Relaxed structures: amorphous Ti74Ba26 oxide

A learned potential made each cell by melting and quenching, and DFT then relaxed it at 0 K.

A cell of the glass, with its volume free (Ba9O63Ti27), relaxed in r2SCAN+rVV10:
99
Lattice="11.0442 0 0 0 11.0442 0 0 0 11.0442" pbc="T T T"
Ti 0.396 5.231 0.042
O 0.953 6.918 0.269
Ti 7.745 2.517 0.419
Ti 4.36 3.639 0.494
O 5.825 2.676 0.627
O 9.601 5.336 0.631
O 9.309 10.625 0.739
O 3.263 8.598 0.816
Ba 0.861 1.551 0.891
Ba 9.564 7.919 1.208
O 7.191 0.714 1.308
O 9.385 2.531 1.318
O 3.901 0.226 1.513
O 5.778 8.953 1.551
O 0.496 4.195 1.678
O 3.021 3.237 1.809
O 5.092 4.899 1.837
Ti 1.955 7.681 1.754
O 7.597 4.145 2.137
Ti 9.439 4.352 2.124
Ti 4.231 9.548 2.127
O 7.203 6.846 2.174
O 0.664 8.693 2.332
Ti 8.619 0.086 2.409
O 2.429 5.963 2.409
Ti 2.026 4.323 2.969
Ti 6.405 5.408 2.959
O 8.206 9.462 2.983
O 10.34 0.511 3.126
O 9.757 5.913 3.186
Ti 6.65 8.358 3.22
Ba 5.15 2.056 3.251
O 2.969 8.539 3.322
O 1.056 2.6 3.62
O 7.553 0.967 3.843
O 5.363 6.94 3.918
O 5.246 9.538 3.866
Ti 10.521 1.957 4.224
O 9.402 3.389 4.218
O 3.083 3.744 4.642
O 3.087 0.772 4.682
O 6.854 4.55 4.708
O 1.104 5.378 4.682
Ti 4.037 8.12 4.711
Ba 1.056 9.928 4.674
Ti 10.501 6.135 4.786
O 7.491 7.843 4.832
O 10.495 7.957 5.202
Ti 2.105 2.233 5.369
Ti 7.27 0.639 5.57
Ti 8.83 8.706 5.635
O 0.34 1.321 5.664
O 5.5 1.459 5.709
Ti 8.231 3.952 5.743
O 3.325 6.728 5.679
O 8.826 10.526 5.792
O 3.568 9.44 5.927
O 9.369 5.414 5.982
Ti 2.514 5.118 6.133
Ti 4.216 0.171 6.214
O 8.037 2.084 6.344
O 6.114 10.334 6.544
O 1.39 3.508 6.623
Ba 6.138 6.522 6.72
O 3.056 1.626 6.967
O 8.459 8.087 7.217
O 3.963 4.664 7.331
O 7.459 4.446 7.447
O 1.197 10.629 7.648
O 1.598 5.639 7.723
O 9.884 3.443 7.86
Ba 9.8 0.783 7.985
O 4.202 11.003 8.198
Ba 5.677 2.719 8.305
Ti 0.532 3.848 8.289
Ti 5.924 10.011 8.381
Ti 2.188 0.755 8.453
O 5.835 8.311 8.561
O 7.784 10.253 8.776
Ti 8.666 4.803 8.915
Ba 1.501 8.362 8.934
O 0.943 2.077 8.966
Ti 3.154 5.267 8.956
Ti 8.431 8.333 9.08
O 8 6.469 9.266
O 3.526 6.896 9.288
O 10.551 5.159 9.394
O 10.079 8.595 9.508
O 4.624 4.606 10.026
O 8.083 1.381 10.059
O 7.772 3.877 10.139
O 1.794 4.4 10.066
O 2.356 10.831 10.126
O 5.707 10.786 10.234
O 3.714 2.065 10.301
Ti 4.016 0.364 10.697
O 7.639 8.805 10.764
Ti 7.66 10.686 10.787
Ba 5.67 6.997 10.866

A cell of the glass, with its volume free (Ba10O64Ti27), relaxed in r2SCAN+rVV10:
101
Lattice="11.0989 0 0 0 11.0989 0 0 0 11.0989" pbc="T T T"
Ti 7.57 4.512 0.292
O 2.078 7.021 0.352
O 10.955 2.225 0.729
O 7.624 8.985 0.71
Ti 5.976 2.169 1.015
O 11.044 5.166 0.953
O 8.325 6.171 0.962
O 3.975 10.174 0.976
Ti 0.758 8.454 1.095
Ti 1.75 5.266 1.151
O 10.064 8.271 1.209
Ti 5.754 9.406 1.223
O 5.068 7.736 1.39
O 0.997 10.123 1.646
O 6.401 0.503 1.787
Ba 2.398 1.591 1.771
O 7.359 3.464 1.853
Ba 9.451 10.912 1.959
O 4.805 3.088 2.074
O 3.222 5.476 2.412
O 1.415 3.884 2.593
Ti 4.72 6.498 2.732
O 1.222 7.438 2.671
O 6.314 5.618 2.93
Ba 9.81 3.905 3.027
O 5.909 9.528 3.132
Ti 5.88 3.876 3.475
Ba 3.043 9.341 3.522
Ti 6.095 0.192 3.647
O 10.678 1.525 3.613
Ba 7.989 7.613 3.745
O 4.189 0.495 3.915
O 6.348 2.1 4.002
Ti 2.526 4.288 3.969
O 8.037 11.079 3.985
O 4.453 7.346 4.225
Ti 0.442 7.156 4.258
O 4.369 4.347 4.417
O 10.108 6.097 4.36
O 10.48 8.795 4.425
O 2.167 2.329 4.614
O 1.649 5.545 4.865
Ti 0.331 1.333 5.133
O 1.398 10.822 5.057
O 7.01 4.109 5.189
Ti 3.328 1.08 5.474
O 1.4 8.058 5.669
O 6.217 0.163 5.789
O 7.844 9.204 5.809
Ti 8.301 11.028 5.753
Ti 6.412 2.307 5.926
Ti 0.234 9.508 5.903
O 10.177 0.043 6.039
O 4.504 2.13 6.198
O 11.081 2.894 6.188
O 8.12 1.697 6.265
O 7.826 6.706 6.419
O 3.724 10.371 6.473
Ba 3.53 6.629 6.579
Ti 7.192 4.907 6.895
Ba 10.729 5.629 7.018
O 2.088 1.285 7.161
Ti 7.872 8.242 7.319
O 9.96 8.358 7.28
Ti 5.583 10.297 7.324
O 6.392 3.235 7.525
Ti 1.182 2.843 7.578
O 2.191 4.251 7.577
O 5.815 8.47 7.553
O 8.662 4.55 7.73
O 5.747 5.721 7.807
O 0.956 9.929 7.809
Ti 2.614 10.653 8.022
O 7.504 10.427 8.095
O 4.857 0.319 8.529
O 1.37 7.191 8.478
Ba 8.405 2.241 8.776
Ti 10.823 8.283 8.956
O 0.104 2.859 9.093
Ba 4.342 3.389 9.113
Ti 5.854 6.809 9.249
O 3.359 9.339 9.174
O 4.026 6.801 9.424
O 7.533 7.815 9.36
O 2.51 0.548 9.69
O 10.059 6.85 9.752
Ti 2.489 7.748 9.768
O 9.531 9.361 9.822
Ti 7.717 10.043 9.978
Ba 0.045 0.28 10.082
O 0.958 8.935 10.334
O 5.845 9.985 10.433
Ti 4.167 10.934 10.377
O 6.283 5.595 10.476
O 6.579 3.035 10.585
O 8.339 0.432 10.655
O 9.132 3.972 10.667
Ti 11.017 3.674 10.851
O 1.949 4.033 10.966
O 4.524 1.511 11.085
Ti 8.834 7.55 11.055

A cell of the glass, with its volume free (Ba9O63Ti27), relaxed in r2SCAN+rVV10:
99
Lattice="11.0613 0 0 0 11.0613 0 0 0 11.0613" pbc="T T T"
Ba 2.635 5.807 0.044
O 0.691 3.493 0.058
O 0.001 6.386 0.314
O 0.686 10.036 0.534
Ti 2.318 11.02 0.648
O 3.426 1.544 0.785
O 7.479 8.332 0.834
O 4.387 4.105 0.987
O 4.494 7.39 1.177
O 7.378 2.617 1.26
O 9.208 0.884 1.389
Ba 6.549 5.405 1.378
O 9.788 3.95 1.492
O 3.412 9.998 1.638
O 0.883 1.165 1.774
Ti 10.618 10.787 1.82
Ti 0.506 2.973 1.854
Ba 5.936 0.34 2.007
Ti 3.69 2.861 2
Ti 0.132 7.178 1.953
O 10.085 8.791 1.953
O 1.883 7.671 2.102
O 9.225 6.472 2.406
Ti 8.257 8.104 2.368
Ti 8.638 2.509 2.533
O 2.084 3.586 2.548
Ti 3.712 8.272 2.459
O 0.433 5.63 2.97
O 4.617 2.029 3.353
O 8.053 4.203 3.364
O 5.183 9.402 3.407
O 8.106 9.727 3.435
O 10.469 3.014 3.484
Ti 9.84 5.008 3.497
O 6.886 7.406 3.542
O 10.688 10.84 3.633
O 7.856 1.454 3.773
O 5.49 4.854 3.912
O 3.99 7.153 3.941
Ti 6.559 9.108 4.462
Ba 2.358 5.272 4.7
Ti 9.581 9.863 4.779
Ti 6.901 4.121 4.86
Ti 5.419 6.483 4.901
O 3.314 0.097 5.143
O 9.745 5.907 5.077
O 10.866 8.644 5.2
Ti 4.316 1.744 5.251
O 6.511 10.807 5.548
O 6.108 2.563 5.574
O 3.095 2.879 5.564
Ti 7.83 1.567 5.668
Ba 0.661 1.667 5.664
O 8.44 8.509 5.678
O 8.53 3.152 5.816
O 6.988 5.551 5.891
O 5.913 8.102 5.893
O 9.286 0.175 5.975
O 0.518 4.184 6.14
Ti 10.023 7.299 6.176
O 4.4 5.901 6.305
O 2.647 8.618 6.712
Ti 3.372 10.339 6.755
O 4.654 1.011 7.105
O 0.471 6.761 7.197
Ti 7.313 7.967 7.255
Ti 6.161 10.947 7.316
O 2.001 0.115 7.637
O 7.505 1.195 7.612
Ti 0.839 4.774 7.724
O 8.88 7.061 7.698
O 4.84 9.741 7.807
O 10.218 1.719 7.995
Ti 2.077 7.545 8.029
Ti 9.232 0.205 8.115
O 2.487 5.582 8.104
Ti 4.608 6.009 8.148
O 7.509 9.6 8.077
Ba 7.879 4.436 8.2
O 10.596 10.034 8.206
O 1.484 3.098 8.448
O 6.245 6.982 8.384
O 5.092 4.546 8.974
O 10.537 4.636 9.007
O 3.688 7.333 9.147
Ti 1.188 10.431 9.096
Ba 3.901 2.234 9.313
O 1.264 8.506 9.307
Ti 0.084 2.522 9.448
O 8.945 0.066 9.913
O 0.841 0.967 10.027
Ba 9.566 8.286 10.029
O 2.93 10.532 10.077
O 9.169 2.882 10.167
Ba 5.267 9.018 10.238
O 6.45 0.959 10.436
O 8.469 5.632 10.554
Ti 8.116 1.477 10.828
Ti 9.951 4.792 10.862

A cell of the glass, with its volume free (Ba10O64Ti27), relaxed in r2SCAN+rVV10:
101
Lattice="11.0888 0 0 0 11.0888 0 0 0 11.0888" pbc="T T T"
O 10.995 4.005 0.056
O 0.388 1.276 0.157
O 7.255 2.226 0.236
Ti 1.346 2.67 0.173
O 3.096 2.1 0.267
Ti 8.219 6.609 0.327
O 6.554 10.607 0.683
Ti 3.905 7.432 1.002
O 3.516 5.574 1.249
O 9.071 9.37 1.348
O 8.82 4.994 1.413
O 0.781 5.83 1.643
O 5.416 8.151 1.583
Ti 7.188 9.09 1.599
O 2.697 8.589 1.69
O 9.435 2.468 1.845
Ba 4.155 10.965 1.775
Ti 10.399 3.926 1.952
Ti 7.521 2.033 2.149
O 1.212 3.372 2.137
O 7.739 7.133 2.077
Ba 10.615 0.172 2.324
O 5.611 2.111 2.442
Ti 2.348 5.106 2.532
O 2.054 0.887 2.839
O 5.909 5.223 2.829
Ti 7.807 5.189 3.012
Ba 10.219 7.409 3.13
O 8.02 0.699 3.208
O 3.473 3.659 3.178
O 6.706 9.618 3.274
O 7.446 3.427 3.47
Ti 5.346 3.592 3.518
O 2.778 6.603 3.569
Ti 2.353 8.564 3.585
O 0.766 9.364 3.558
O 9.982 4.539 3.668
Ti 2.049 2.296 3.771
O 3.734 9.501 4.146
Ba 5.707 7.49 4.315
O 9.14 9.513 4.423
O 0.301 2.27 4.516
O 8.08 6.186 4.518
Ti 7.755 10.503 4.626
O 1.496 4.677 4.685
O 3.13 1.669 5.216
Ti 11.02 3.916 5.244
O 5.191 3.662 5.339
O 1.786 7.929 5.461
Ti 2.318 6.237 5.602
O 10.373 5.834 5.942
O 4.065 6.218 5.923
Ba 11.037 9.74 6.04
O 8.346 0.624 6.103
O 5.815 1.218 6.231
O 6.818 9.558 6.155
Ti 8.412 5.512 6.285
Ti 4.197 2.246 6.519
O 8.459 3.7 6.488
O 6.584 5.911 6.626
Ba 3.98 10.039 6.652
Ti 7.19 2.255 6.882
O 0.33 3.436 7.03
Ti 5.072 4.931 6.979
O 3.275 3.777 7.251
O 1.74 5.915 7.398
Ti 7.599 10.583 7.551
Ti 10.79 6.435 7.711
O 5.938 3.373 7.766
O 3.662 1.163 7.893
O 8.86 6.306 7.891
O 0.173 8.093 8.034
O 1.372 10.53 7.952
Ti 1.664 4.035 8.213
O 2.941 8.284 8.255
O 8.956 9.705 8.291
O 7.745 1.471 8.447
O 4.578 5.711 8.535
Ba 6.435 7.636 8.666
Ba 10.626 0.999 8.773
O 6.355 10.389 8.874
O 11.063 5.162 9.003
Ti 3.018 6.694 9.138
Ti 1.51 9.272 9.195
O 1.696 2.442 9.271
Ba 8.775 3.868 9.649
Ti 3.27 1.056 9.715
O 2.29 4.947 9.864
O 5.075 1.254 10.133
O 11.061 9.692 10.239
O 2.812 10.478 10.161
Ti 6.798 0.621 10.311
O 1.609 7.356 10.292
O 4.281 7.397 10.341
O 7.134 5.622 10.424
O 8.774 0.119 10.473
Ti 9.272 9.523 10.486
Ba 4.999 3.944 10.726
O 7.731 8.285 10.7
Ti 0.555 5.898 10.806
O 10.005 6.753 10.874

A cell of the glass, with its volume free (Ba9O63Ti27), relaxed in r2SCAN+rVV10:
99
Lattice="10.9758 0 0 0 10.9758 0 0 0 10.9758" pbc="T T T"
O 6.012 5.813 0.241
O 0.634 6.065 0.176
O 1.666 1.664 0.43
O 7.922 3.954 0.391
O 6.021 9.094 0.403
Ti 10.826 1.496 0.528
O 2.443 4.304 0.608
Ti 4.332 5.295 0.638
Ti 4.149 8.626 0.568
O 2.8 9.684 0.687
Ba 6.787 0.634 0.913
O 4.189 1.128 0.902
O 3.313 6.945 0.947
Ti 3.151 2.448 1.301
O 4.778 3.601 1.312
Ba 0.166 8.663 1.274
Ti 0.621 4.761 1.503
O 9.239 1.998 1.607
O 8.605 9.413 1.803
O 9.81 5.218 2.043
Ti 8.615 3.881 2.086
O 0.144 0.442 2.336
Ba 6.946 7.297 2.273
O 0.4 3.119 2.597
O 4.674 5.673 2.609
O 4.397 8.492 2.74
O 6.335 2.317 2.908
O 7.179 4.8 2.908
Ti 3.343 7.036 2.933
Ti 5.551 3.993 3.025
O 1.645 5.162 3.074
O 2.904 2.466 3.161
Ti 10.231 1.662 3.319
O 1.704 7.799 3.38
Ba 2.421 10.641 3.442
Ti 8.659 9.857 3.497
O 6.879 10.82 3.554
O 8.725 2.951 3.834
O 10.207 8.99 3.988
Ti 1.582 3.435 4.098
Ti 7.368 1.491 4.194
O 9.134 0.561 4.379
O 7.811 8.537 4.534
O 3.319 6.416 4.744
O 0.261 2.171 4.847
O 4.841 3.896 4.787
O 10.395 6.461 4.76
Ti 1.296 6.602 4.883
O 4.167 0.534 5.186
O 6.103 6.552 5.285
Ti 9.42 7.92 5.327
Ba 5.446 9.271 5.437
O 1.124 4.724 5.562
O 6.527 1.864 5.712
Ti 4.455 2.145 5.743
O 0.891 10.54 5.697
O 2.523 2.645 5.849
Ba 9.32 4.383 5.834
Ti 4.693 5.623 5.782
O 1.435 7.608 6.338
Ti 10.925 1.011 6.547
O 8.382 6.659 6.606
O 10.101 8.735 6.748
O 3.312 4.877 7.07
O 4.571 7.169 7.106
Ti 0.939 9.375 7.112
O 9.372 0.504 7.244
Ti 1.78 3.76 7.15
O 0.024 2.783 7.397
O 5.822 4.953 7.356
Ti 6.722 6.758 7.369
O 4.612 2.271 7.56
O 2.787 9.389 7.649
O 6.608 8.594 7.724
O 0.773 0.312 8.041
Ba 7.229 1.675 8.169
Ti 3.356 7.783 8.29
Ti 4.411 4.016 8.414
O 0.547 4.84 8.573
O 2.578 3.33 8.843
O 8.708 4.124 8.778
Ba 9.946 6.968 8.762
O 0.141 9.158 8.949
O 7.355 6.456 9.117
O 1.972 6.915 9.096
Ti 10.023 10.64 9.103
Ti 10.291 3.367 9.184
O 5.765 10.888 9.276
Ba 3.075 0.44 9.421
Ti 6.471 9.313 9.469
O 8.305 9.928 9.5
O 5.88 3.531 9.563
O 4.415 8.42 9.638
O 9.794 1.648 9.663
O 3.865 5.33 9.73
Ti 1.861 5.252 9.876
Ti 7.098 4.789 10.003
O 10.891 3.542 10.942
O 10.658 10.764 10.859

A cell of the glass, with its volume free (Ba10O64Ti27), relaxed in r2SCAN+rVV10:
101
Lattice="11.1527 0 0 0 11.1527 0 0 0 11.1527" pbc="T T T"
O 10.365 3.377 0.07
O 5.216 9.709 0.227
Ba 1.883 0.771 0.321
Ba 2.942 6.679 0.315
O 0.694 5.308 0.518
Ti 5.988 0.181 0.586
O 8.957 1.047 0.676
O 4.526 1.289 0.718
Ti 5.876 4.351 0.69
Ti 8.726 2.736 0.762
O 9.428 8.302 1.049
Ti 10.591 6.797 1.089
Ti 9.49 10.336 1.14
O 7.485 10.41 1.498
O 6.63 2.788 1.552
Ba 6.866 7.833 1.709
O 11.072 10.802 1.662
Ti 11.037 4.051 1.84
O 1.114 2.635 1.972
O 9.75 5.647 2.112
O 3.947 3.791 2.245
O 0.778 7.439 2.185
Ti 4.908 2.121 2.45
O 9.517 3.053 2.447
O 5.948 5.339 2.364
O 5.7 0.39 2.675
O 3.048 6.337 2.966
O 3.239 1.51 3.132
Ti 2.395 3.148 3.206
O 0.956 4.759 3.261
O 9.074 9.992 3.379
Ti 7.287 10.824 3.394
Ti 4.635 5.543 3.648
Ti 1.419 6.663 3.744
O 5.091 7.396 3.821
Ba 3.737 9.99 3.823
Ba 8.023 4.518 3.951
O 5.675 2.757 4.118
O 6.514 9.427 4.055
Ba 10.643 1.031 4.18
O 7.94 7.25 4.356
O 7.632 0.988 4.714
O 3.43 4.378 4.663
O 2.097 8.117 4.747
O 10.67 7.786 4.785
Ti 9.148 8.804 4.828
O 1.477 2.646 4.88
Ti 6.347 7.691 5.188
O 1.551 10.674 5.22
O 5.82 5.552 5.265
Ti 6.129 1.765 5.533
O 4.667 0.593 5.725
O 1.293 5.827 5.684
Ti 0.796 9.15 5.679
Ti 2.005 4.158 5.755
O 10.206 9.985 5.839
O 4.907 8.976 6.025
O 9.303 4.268 6.138
O 7.769 8.89 6.281
O 6.427 3.19 6.74
O 10.537 1.784 6.863
Ti 5.164 10.434 7.024
Ti 6.238 5.026 7.108
Ba 3.386 7.008 7.068
O 6.251 7.047 7.078
Ba 10.472 6.372 7.235
O 6.579 0.641 7.327
Ba 2.035 1.141 7.284
O 2.612 3.693 7.348
O 1.252 8.641 7.446
Ti 9.631 3.171 7.49
Ti 7.306 8.206 8.039
Ba 9.189 11.053 8.03
O 4.804 4.992 8.1
O 3.767 10.399 8.18
O 7.736 5.377 8.268
O 9.257 8.388 8.268
O 8.276 2.405 8.537
O 10.805 4.174 8.538
O 6.158 9.541 8.503
Ti 6.487 1.895 8.646
O 4.663 2.381 8.782
Ti 3.573 3.816 9.147
O 0.64 10.891 9.16
Ti 1.223 9.261 9.258
O 2.093 5.35 9.385
O 4.317 7.67 9.421
Ti 4.452 9.342 9.692
O 1.959 2.86 9.876
O 7.541 7.729 9.889
Ti 0.763 4.24 10
O 6.593 0.817 10.116
Ti 7.806 5.693 10.063
Ti 9.397 8.272 10.116
O 0.187 8.036 10.176
O 2.65 9.445 10.416
O 9.369 10.05 10.429
O 9.499 6.247 10.523
O 7.572 3.964 10.797
O 4.374 4.268 10.775
O 6.302 6.009 11.119
